Relaxed structures: amorphous Al0.5Zr0.5O1.07N0.46 on 4H-SiC

The learned potential PET-MAD made the insulator by melting and quenching. DFT then relaxed each cell, the stacks only partly.

A periodic stack with two interfaces, and hydrogen caps where the channel is cut (Al21C120H24N23O51Si120Zr21), relaxed in r2SCAN:
380
Lattice="9.2284 5.328 0 -9.2284 5.328 0 0 0 43.5268" pbc="T T T"
Si 4.543 2.667 0.009
Si -6.196 5.352 0.048
Si 0.028 5.374 0.031
Si -1.559 7.977 0.023
C -3.084 1.79 0.503
C -0.028 1.819 0.644
C 1.534 4.438 0.591
C 4.564 4.446 0.627
C 7.638 4.434 0.631
C -7.739 4.47 0.603
C -4.634 4.469 0.613
C -1.541 4.506 0.644
C -3.121 7.125 0.614
C 0.016 7.136 0.624
C 3.077 7.118 0.611
C 3.035 1.778 0.656
Si -0.004 1.784 2.516
Si 3.068 1.774 2.53
Si -4.616 4.445 2.506
Si 1.538 4.436 2.505
Si 4.606 4.441 2.511
Si 7.679 4.438 2.509
Si -1.536 4.453 2.521
Si -3.087 7.107 2.509
Si 0.006 7.111 2.516
Si 3.079 7.104 2.501
Si 6.151 7.103 2.468
Si 1.526 9.771 2.506
C -1.538 0.888 3.142
C 1.538 0.888 3.142
C -6.152 3.552 3.142
C -3.076 3.552 3.142
C 0 3.552 3.142
C 3.076 3.552 3.142
C 6.152 3.552 3.142
C -4.614 6.216 3.142
C -1.538 6.216 3.142
C 1.538 6.216 3.142
C 4.614 6.216 3.142
C 0 8.88 3.142
Si -1.538 0.888 5.036
Si 1.538 0.888 5.036
Si -6.152 3.552 5.036
Si -3.076 3.552 5.036
Si 0 3.552 5.036
Si 3.076 3.552 5.036
Si 6.152 3.552 5.036
Si -4.614 6.216 5.036
Si -1.538 6.216 5.036
Si 1.538 6.216 5.036
Si 4.614 6.216 5.036
Si 0 8.88 5.036
C -3.076 1.776 5.666
C 0 1.776 5.666
C 3.076 1.776 5.666
C -7.69 4.44 5.666
C -4.614 4.44 5.666
C -1.538 4.44 5.666
C 1.538 4.44 5.666
C 4.614 4.44 5.666
C 7.69 4.44 5.666
C -3.076 7.104 5.666
C 0 7.104 5.666
C 3.076 7.104 5.666
Si -3.076 1.776 7.554
Si 0 1.776 7.554
Si 3.076 1.776 7.554
Si -7.69 4.44 7.554
Si -4.614 4.44 7.554
Si -1.538 4.44 7.554
Si 1.538 4.44 7.554
Si 4.614 4.44 7.554
Si 7.69 4.44 7.554
Si -3.076 7.104 7.554
Si 0 7.104 7.554
Si 3.076 7.104 7.554
C 0 0 8.178
C -4.614 2.664 8.178
C -1.538 2.664 8.178
C 1.538 2.664 8.178
C 4.614 2.664 8.178
C -6.152 5.328 8.178
C -3.076 5.328 8.178
C 0 5.328 8.178
C 3.076 5.328 8.178
C 6.152 5.328 8.178
C -1.538 7.992 8.178
C 1.538 7.992 8.178
Si 0 0 10.071
Si -4.614 2.664 10.071
Si -1.538 2.664 10.071
Si 1.538 2.664 10.071
Si 4.614 2.664 10.071
Si -6.152 5.328 10.071
Si -3.076 5.328 10.071
Si 0 5.328 10.071
Si 3.076 5.328 10.071
Si 6.152 5.328 10.071
Si -1.538 7.992 10.071
Si 1.538 7.992 10.071
C -3.076 1.776 10.702
C 0 1.776 10.702
C 3.076 1.776 10.702
C -7.69 4.44 10.702
C -4.614 4.44 10.702
C -1.538 4.44 10.702
C 1.538 4.44 10.702
C 4.614 4.44 10.702
C 7.69 4.44 10.702
C -3.076 7.104 10.702
C 0 7.104 10.702
C 3.076 7.104 10.702
H -3.076 1.776 11.772
H 0 1.776 11.772
H 3.076 1.776 11.772
H -7.69 4.44 11.772
H -4.614 4.44 11.772
H -1.538 4.44 11.772
H 1.538 4.44 11.772
H 4.614 4.44 11.772
H 7.69 4.44 11.772
H -3.076 7.104 11.772
H 0 7.104 11.772
H 3.076 7.104 11.772
H -3.076 1.776 15.632
H 0 1.776 15.632
H 3.076 1.776 15.632
H -7.69 4.44 15.632
H -4.614 4.44 15.632
H -1.538 4.44 15.632
H 1.538 4.44 15.632
H 4.614 4.44 15.632
H 7.69 4.44 15.632
H -3.076 7.104 15.632
H 0 7.104 15.632
H 3.076 7.104 15.632
C -3.076 1.776 16.702
C 0 1.776 16.702
C 3.076 1.776 16.702
C -7.69 4.44 16.702
C -4.614 4.44 16.702
C -1.538 4.44 16.702
C 1.538 4.44 16.702
C 4.614 4.44 16.702
C 7.69 4.44 16.702
C -3.076 7.104 16.702
C 0 7.104 16.702
C 3.076 7.104 16.702
Si 0 0 17.333
Si -4.614 2.664 17.333
Si -1.538 2.664 17.333
Si 1.538 2.664 17.333
Si 4.614 2.664 17.333
Si -6.152 5.328 17.333
Si -3.076 5.328 17.333
Si 0 5.328 17.333
Si 3.076 5.328 17.333
Si 6.152 5.328 17.333
Si -1.538 7.992 17.333
Si 1.538 7.992 17.333
C 0 0 19.227
C -4.614 2.664 19.227
C -1.538 2.664 19.227
C 1.538 2.664 19.227
C 4.614 2.664 19.227
C -6.152 5.328 19.227
C -3.076 5.328 19.227
C 0 5.328 19.227
C 3.076 5.328 19.227
C 6.152 5.328 19.227
C -1.538 7.992 19.227
C 1.538 7.992 19.227
Si -3.076 1.776 19.85
Si 0 1.776 19.85
Si 3.076 1.776 19.85
Si -7.69 4.44 19.85
Si -4.614 4.44 19.85
Si -1.538 4.44 19.85
Si 1.538 4.44 19.85
Si 4.614 4.44 19.85
Si 7.69 4.44 19.85
Si -3.076 7.104 19.85
Si 0 7.104 19.85
Si 3.076 7.104 19.85
C -3.076 1.776 21.738
C 0 1.776 21.738
C 3.076 1.776 21.738
C -7.69 4.44 21.738
C -4.614 4.44 21.738
C -1.538 4.44 21.738
C 1.538 4.44 21.738
C 4.614 4.44 21.738
C 7.69 4.44 21.738
C -3.076 7.104 21.738
C 0 7.104 21.738
C 3.076 7.104 21.738
Si -1.538 0.888 22.369
Si 1.538 0.888 22.369
Si -6.152 3.552 22.369
Si -3.076 3.552 22.369
Si 0 3.552 22.369
Si 3.076 3.552 22.369
Si 6.152 3.552 22.369
Si -4.614 6.216 22.369
Si -1.538 6.216 22.369
Si 1.538 6.216 22.369
Si 4.614 6.216 22.369
Si 0 8.88 22.369
C -1.538 0.888 24.262
C 1.538 0.888 24.262
C -6.152 3.552 24.262
C -3.076 3.552 24.262
C 0 3.552 24.262
C 3.076 3.552 24.262
C 6.152 3.552 24.262
C -4.614 6.216 24.262
C -1.538 6.216 24.262
C 1.538 6.216 24.262
C 4.614 6.216 24.262
C 0 8.88 24.262
Si 0.007 1.767 24.885
Si -7.679 4.441 24.902
Si -4.616 4.442 24.896
Si -1.534 4.436 24.894
Si 1.553 4.431 24.894
Si 4.611 4.439 24.899
Si -6.146 7.098 24.893
Si -3.076 7.096 24.89
Si 0.013 7.097 24.902
Si 3.075 7.093 24.915
Si 6.15 7.101 24.886
Si -1.537 9.763 24.89
C 0.028 1.734 26.791
C -7.646 4.436 26.81
C -4.604 4.43 26.789
C -1.508 4.41 26.783
C 1.587 4.394 26.769
C 4.628 4.429 26.767
C -6.122 7.079 26.766
C -3.057 7.067 26.773
C 0.048 7.074 26.81
C 3.082 7.073 26.846
C 6.162 7.089 26.778
C -1.52 9.737 26.792
Si -1.51 2.631 27.349
Si -1.518 7.934 27.336
Si 1.583 2.628 27.364
Si -4.606 2.663 27.376
Si -3.05 5.289 27.402
Si 0.068 5.25 27.441
Si 6.149 5.295 27.415
Si -4.588 7.983 27.43
Si 1.568 8.007 27.441
Si 0.029 10.599 27.398
Si -6.101 5.347 27.494
Si 3.098 5.262 27.512
O -1.495 2.453 29.009
O -3.052 5.206 29.038
O -1.449 7.878 29.003
O 1.6 2.529 29.058
O -4.596 2.694 29.058
N 4.591 2.703 29.094
N 0.207 5.12 29.101
N 6.115 5.28 29.135
O 1.669 8.199 29.146
O 0.072 10.487 29.082
N 3.112 5.205 29.274
N -6.065 5.458 29.251
Al 4.747 4.282 29.975
Al -5.932 7.217 30.008
Zr -3.117 1.824 30.167
Al -7.27 4.448 30.217
Zr -0.691 6.415 30.343
Zr 0.093 1.788 30.359
Al 1.414 4.388 30.432
Zr -1.49 9.443 30.363
Zr 2.838 6.904 30.45
Zr -4.177 4.957 30.69
O 2.712 3.182 31.21
O 7.651 6.105 31.228
O -6.04 3.566 31.293
N -0.088 3.412 31.365
O -8.003 5.643 31.428
N 1.235 6.086 31.413
O 4.602 6.336 31.403
N 5.955 3.749 31.47
N -2.212 5.758 31.577
O -5.035 6.555 31.599
N -0.454 8.254 31.654
N -3.255 3.25 31.85
Al -1.596 4.107 32.165
Al 3.348 2.58 32.806
Zr 6.379 5.319 32.864
Al 0.707 7.216 32.859
Zr -2.643 7.426 32.857
Zr 4.485 7.913 33.294
Zr -8.297 5.864 33.526
O 2.593 3.934 33.825
N 2.334 7.196 33.848
O -1.172 4.127 33.889
O -4.475 7.828 33.924
N -1.166 0.696 34.046
N 4.806 5.82 34.022
O -6.486 6.63 34.006
O -0.625 6.885 34
N -2.381 9.087 34.127
Al 2.985 5.569 34.365
O -5.503 4.108 34.476
O -2.993 5.896 34.496
O 0.631 2.323 34.697
N 0.957 9.608 34.741
Al -1.306 5.576 34.942
Zr -1.328 2.456 34.984
O -3.395 2.756 34.952
Al 2.345 8.498 35.184
Zr -4.814 5.946 35.296
Zr 5.12 4.057 35.383
Zr -0.987 9.652 35.398
Zr 2.133 3.054 35.769
N 3.185 4.899 36.17
N -0.782 5.173 36.638
Al -3.71 3.034 36.679
N 6.519 4.843 36.67
O -6.409 6.724 36.722
N -3.889 7.564 36.757
O 2.895 7.766 36.793
O -1.896 2.565 37.053
N -4.5 4.626 37.106
O -0.344 0.303 37.319
O -0.896 8.156 37.287
O 0.83 2.802 37.359
Al 3.538 6.157 37.508
Al -0.621 3.707 37.706
O -7.442 4.591 37.75
O 5.169 6.933 37.713
Al -2.727 8.66 37.696
Al 1.359 1.064 37.791
Al 6.94 6.221 37.847
Al -0.845 6.44 37.938
Al 0.185 9.408 38.125
Al -5.939 3.806 38.154
Zr -4.309 6.354 38.443
O -2.32 6.167 38.999
O 3.196 5.426 39.151
O 0.243 6.094 39.295
O -0.934 3.628 39.42
N 6.08 3.758 39.377
O 7.536 6.162 39.507
O 2.826 8.017 39.534
O 1.377 1.255 39.582
O 3.707 2.346 39.553
O -5.385 4.914 39.579
O -0.057 8.869 39.69
Zr 4.423 4.13 40.413
Zr 1.853 6.476 40.448
Zr -0.333 1.817 40.625
Zr -1.421 5.146 40.679
Zr -1.567 9.526 40.749
Al -6.483 6.866 40.833
Al -5.939 3.795 40.935
O 1.53 2.482 41.846
O -4.741 2.891 41.843
O 5.9 4.99 41.846
O 3.024 5.352 41.822
N -0.38 0.233 41.859
O 4.252 2.625 41.913
O -1.36 3.097 41.902
O -6.269 5.368 41.887
O -2.973 5.359 41.879
O 0.175 5.509 41.88
O -1.537 7.886 41.922
O 1.783 8.075 41.857
Si 1.514 2.649 43.515
Si -4.635 2.71 43.45
Si -1.532 2.754 43.519
Si 3.057 5.347 43.501
Si 6.089 5.289 43.474
Si -3.095 5.36 43.519
Si 9.135 5.378 43.515
Si 1.557 8.032 43.515

A periodic stack with two interfaces, and hydrogen caps where the channel is cut (Al21C120H24N23O51Si120Zr21), relaxed in r2SCAN:
380
Lattice="9.2284 5.328 0 -9.2284 5.328 0 0 0 44.1007" pbc="T T T"
Si -4.654 2.702 0.028
Si 1.525 2.683 0.045
Si 3.053 5.361 0.01
Si -6.158 5.35 0.341
C -3.07 1.844 0.617
C 0.009 1.788 0.648
C 4.586 4.447 0.603
C -7.721 4.459 0.561
C -1.537 4.474 0.586
C 1.523 4.464 0.613
C 7.657 4.474 0.555
C -3.089 7.106 0.649
C -0.022 7.136 0.623
C 3.072 1.799 0.658
C -4.62 4.472 0.672
C 3.049 7.12 0.654
Si -3.07 1.786 2.494
Si -0.008 1.778 2.514
Si -1.535 4.447 2.484
Si 1.53 4.447 2.502
Si 4.614 4.441 2.497
Si 7.68 4.449 2.475
Si -3.072 7.106 2.516
Si -0.006 7.103 2.5
Si 3.07 7.097 2.522
Si 1.525 9.768 2.533
Si 3.079 1.784 2.561
Si -4.606 4.443 2.563
C -1.538 0.888 3.142
C 1.538 0.888 3.142
C -6.152 3.552 3.142
C -3.076 3.552 3.142
C 0 3.552 3.142
C 3.076 3.552 3.142
C 6.152 3.552 3.142
C -4.614 6.216 3.142
C -1.538 6.216 3.142
C 1.538 6.216 3.142
C 4.614 6.216 3.142
C 0 8.88 3.142
Si -1.538 0.888 5.036
Si 1.538 0.888 5.036
Si -6.152 3.552 5.036
Si -3.076 3.552 5.036
Si 0 3.552 5.036
Si 3.076 3.552 5.036
Si 6.152 3.552 5.036
Si -4.614 6.216 5.036
Si -1.538 6.216 5.036
Si 1.538 6.216 5.036
Si 4.614 6.216 5.036
Si 0 8.88 5.036
C -3.076 1.776 5.666
C 0 1.776 5.666
C 3.076 1.776 5.666
C -7.69 4.44 5.666
C -4.614 4.44 5.666
C -1.538 4.44 5.666
C 1.538 4.44 5.666
C 4.614 4.44 5.666
C 7.69 4.44 5.666
C -3.076 7.104 5.666
C 0 7.104 5.666
C 3.076 7.104 5.666
Si -3.076 1.776 7.554
Si 0 1.776 7.554
Si 3.076 1.776 7.554
Si -7.69 4.44 7.554
Si -4.614 4.44 7.554
Si -1.538 4.44 7.554
Si 1.538 4.44 7.554
Si 4.614 4.44 7.554
Si 7.69 4.44 7.554
Si -3.076 7.104 7.554
Si 0 7.104 7.554
Si 3.076 7.104 7.554
C 0 0 8.178
C -4.614 2.664 8.178
C -1.538 2.664 8.178
C 1.538 2.664 8.178
C 4.614 2.664 8.178
C -6.152 5.328 8.178
C -3.076 5.328 8.178
C 0 5.328 8.178
C 3.076 5.328 8.178
C 6.152 5.328 8.178
C -1.538 7.992 8.178
C 1.538 7.992 8.178
Si 0 0 10.071
Si -4.614 2.664 10.071
Si -1.538 2.664 10.071
Si 1.538 2.664 10.071
Si 4.614 2.664 10.071
Si -6.152 5.328 10.071
Si -3.076 5.328 10.071
Si 0 5.328 10.071
Si 3.076 5.328 10.071
Si 6.152 5.328 10.071
Si -1.538 7.992 10.071
Si 1.538 7.992 10.071
C -3.076 1.776 10.702
C 0 1.776 10.702
C 3.076 1.776 10.702
C -7.69 4.44 10.702
C -4.614 4.44 10.702
C -1.538 4.44 10.702
C 1.538 4.44 10.702
C 4.614 4.44 10.702
C 7.69 4.44 10.702
C -3.076 7.104 10.702
C 0 7.104 10.702
C 3.076 7.104 10.702
H -3.076 1.776 11.772
H 0 1.776 11.772
H 3.076 1.776 11.772
H -7.69 4.44 11.772
H -4.614 4.44 11.772
H -1.538 4.44 11.772
H 1.538 4.44 11.772
H 4.614 4.44 11.772
H 7.69 4.44 11.772
H -3.076 7.104 11.772
H 0 7.104 11.772
H 3.076 7.104 11.772
H -3.076 1.776 15.632
H 0 1.776 15.632
H 3.076 1.776 15.632
H -7.69 4.44 15.632
H -4.614 4.44 15.632
H -1.538 4.44 15.632
H 1.538 4.44 15.632
H 4.614 4.44 15.632
H 7.69 4.44 15.632
H -3.076 7.104 15.632
H 0 7.104 15.632
H 3.076 7.104 15.632
C -3.076 1.776 16.702
C 0 1.776 16.702
C 3.076 1.776 16.702
C -7.69 4.44 16.702
C -4.614 4.44 16.702
C -1.538 4.44 16.702
C 1.538 4.44 16.702
C 4.614 4.44 16.702
C 7.69 4.44 16.702
C -3.076 7.104 16.702
C 0 7.104 16.702
C 3.076 7.104 16.702
Si 0 0 17.333
Si -4.614 2.664 17.333
Si -1.538 2.664 17.333
Si 1.538 2.664 17.333
Si 4.614 2.664 17.333
Si -6.152 5.328 17.333
Si -3.076 5.328 17.333
Si 0 5.328 17.333
Si 3.076 5.328 17.333
Si 6.152 5.328 17.333
Si -1.538 7.992 17.333
Si 1.538 7.992 17.333
C 0 0 19.227
C -4.614 2.664 19.227
C -1.538 2.664 19.227
C 1.538 2.664 19.227
C 4.614 2.664 19.227
C -6.152 5.328 19.227
C -3.076 5.328 19.227
C 0 5.328 19.227
C 3.076 5.328 19.227
C 6.152 5.328 19.227
C -1.538 7.992 19.227
C 1.538 7.992 19.227
Si -3.076 1.776 19.85
Si 0 1.776 19.85
Si 3.076 1.776 19.85
Si -7.69 4.44 19.85
Si -4.614 4.44 19.85
Si -1.538 4.44 19.85
Si 1.538 4.44 19.85
Si 4.614 4.44 19.85
Si 7.69 4.44 19.85
Si -3.076 7.104 19.85
Si 0 7.104 19.85
Si 3.076 7.104 19.85
C -3.076 1.776 21.738
C 0 1.776 21.738
C 3.076 1.776 21.738
C -7.69 4.44 21.738
C -4.614 4.44 21.738
C -1.538 4.44 21.738
C 1.538 4.44 21.738
C 4.614 4.44 21.738
C 7.69 4.44 21.738
C -3.076 7.104 21.738
C 0 7.104 21.738
C 3.076 7.104 21.738
Si -1.538 0.888 22.369
Si 1.538 0.888 22.369
Si -6.152 3.552 22.369
Si -3.076 3.552 22.369
Si 0 3.552 22.369
Si 3.076 3.552 22.369
Si 6.152 3.552 22.369
Si -4.614 6.216 22.369
Si -1.538 6.216 22.369
Si 1.538 6.216 22.369
Si 4.614 6.216 22.369
Si 0 8.88 22.369
C -1.538 0.888 24.262
C 1.538 0.888 24.262
C -6.152 3.552 24.262
C -3.076 3.552 24.262
C 0 3.552 24.262
C 3.076 3.552 24.262
C 6.152 3.552 24.262
C -4.614 6.216 24.262
C -1.538 6.216 24.262
C 1.538 6.216 24.262
C 4.614 6.216 24.262
C 0 8.88 24.262
Si -3.071 1.773 24.919
Si 0.002 1.766 24.903
Si -7.681 4.439 24.9
Si -4.612 4.43 24.896
Si -1.538 4.428 24.871
Si 1.544 4.431 24.855
Si 4.613 4.429 24.893
Si 7.685 4.437 24.915
Si -6.142 7.095 24.893
Si -3.069 7.104 24.896
Si -0.014 7.109 24.885
Si 3.078 7.101 24.884
C -1.523 4.399 26.74
C 1.558 4.401 26.717
C 0.028 1.738 26.788
C -4.589 4.405 26.789
C 4.607 4.399 26.795
C -6.11 7.07 26.786
C -3.063 7.08 26.787
C -0.034 7.095 26.763
C 3.082 7.074 26.755
C 6.168 7.085 26.834
C 1.572 9.745 26.791
C -1.559 9.753 26.822
Si -3.034 5.292 27.342
Si 0.015 5.291 27.262
Si 3.06 5.293 27.337
Si 1.586 2.631 27.363
Si -6.104 5.302 27.421
Si 6.12 5.311 27.422
Si -4.585 7.946 27.44
Si 1.527 7.949 27.36
Si 0.017 10.607 27.442
Si -1.494 2.639 27.477
Si -1.577 7.981 27.508
Si 4.619 7.958 27.458
O 0.15 5.245 28.886
O 1.707 2.582 28.991
O -2.927 5.295 28.993
O 2.975 5.345 29.022
O -5.894 5.268 29.1
O 5.801 5.274 29.091
O -4.442 7.862 29.103
N 1.405 7.866 29.077
N 0.069 10.49 29.147
N -1.308 2.716 29.172
N 4.476 7.852 29.172
N -1.675 8.155 29.284
Al -0.019 8.797 29.798
Al 1.489 6.122 29.869
Zr 0.311 1.674 30.029
Al 4.335 6.178 29.975
Zr 3.043 8.696 30.285
Zr -1.189 4.428 30.358
Zr -4.269 6.059 30.353
Zr 6.167 3.758 30.503
O 0.255 5.816 31.113
N 2.82 6.822 31.163
O 0.043 3.156 31.436
O -2.733 5.191 31.467
O 5.02 5.458 31.488
O -5.103 4.582 31.555
O 0.481 8.562 31.558
O -4.257 7.77 31.665
O 0.797 0.586 31.849
O 7.451 4.681 31.992
O -2.273 2.768 32.287
Al 0.204 6.971 32.37
Al -3.647 4.011 32.576
Al -0.091 9.878 32.626
Zr 6.314 6.257 32.95
Al -0.624 2.693 33.077
O 2.97 4.166 33.061
Zr 3.305 6.319 33.057
O -1.314 7.123 33.107
Al 4.011 2.729 33.178
O 4.741 7.823 33.158
Al -7.532 6.213 33.367
O 1.285 6.184 33.593
O -0.525 4.323 33.736
O 1.012 2.425 33.795
N -5.816 6.313 33.759
Al 1.33 4.184 33.883
Al -1.544 5.694 34.047
O -1.24 1.196 34.065
O -3.228 5.09 34.063
N 0.956 10.026 34.23
O 5.057 5.649 34.441
O -4.085 8.07 34.611
Al -4.335 6.306 34.756
O 2.843 7.584 34.983
O -1.77 9.265 35.374
Zr -6.422 4.443 35.578
N 1.732 4.468 35.626
O -0.903 6.263 35.588
Zr 8.854 5.447 35.796
Zr 1.244 6.383 35.894
Al 5.748 3.728 35.952
Zr 4.509 6.772 36.155
O -4.773 5.814 36.349
Al -1.241 7.802 36.322
O -0.334 1.97 36.788
O -5.166 3.42 36.928
O -7.71 5.07 36.86
O 4.948 4.864 37.024
O 0.374 8.033 36.972
Zr 1.143 3.348 37.16
O 2.869 6.423 37.338
N -2.804 7.747 37.307
N -3.122 1.832 37.492
O 2.717 2.336 37.642
N 8.051 4.96 37.808
Al -3.805 6.253 37.774
N 0.514 5.141 38.15
Al -1.395 1.489 38.243
Al -3.92 3.32 38.209
O -2.821 4.746 38.167
Al -2.225 8.898 38.655
Zr 0.686 9.437 38.724
Al 1.902 6.139 38.765
Al -1.13 4.727 38.927
Zr 5.201 5.766 38.944
Al -6.48 6.834 39.163
O -0.781 2.962 39.31
O -4.709 6.371 39.376
N -7.955 5.847 39.744
O 3.28 5.541 39.836
N 1.552 7.627 39.786
N 4.788 7.784 39.793
N -0.886 8.707 39.897
N 5.598 3.834 39.971
O 7.097 6.212 39.981
O 2.296 2.92 40.188
O -1.576 5.945 40.162
Zr 0.447 2.005 41.02
Zr -3.35 6.801 41.116
Zr -0.101 7.108 41.089
Zr 3.149 7.337 41.143
Zr 3.716 3.903 41.174
Zr 7.422 4.518 41.384
Zr -3.024 2.229 41.477
N -1.245 2.698 42.318
N -1.679 7.946 42.338
O -0.101 0.131 42.371
O 3.059 5.449 42.44
O 0.081 5.525 42.422
N 5.937 5.604 42.351
N -4.627 7.821 42.376
O 1.502 7.947 42.447
O 1.648 2.613 42.535
N -4.741 2.846 42.464
O -3.22 5.363 42.459
Si -0.042 0.063 44.035
Si -1.467 2.711 44.018
Si -0.003 5.37 44.027
Si 6.075 5.417 44.05
Si -3.084 5.348 44.093
Si -4.604 7.978 44.08
Si -1.581 7.989 44.065
Si 1.516 7.98 44.091
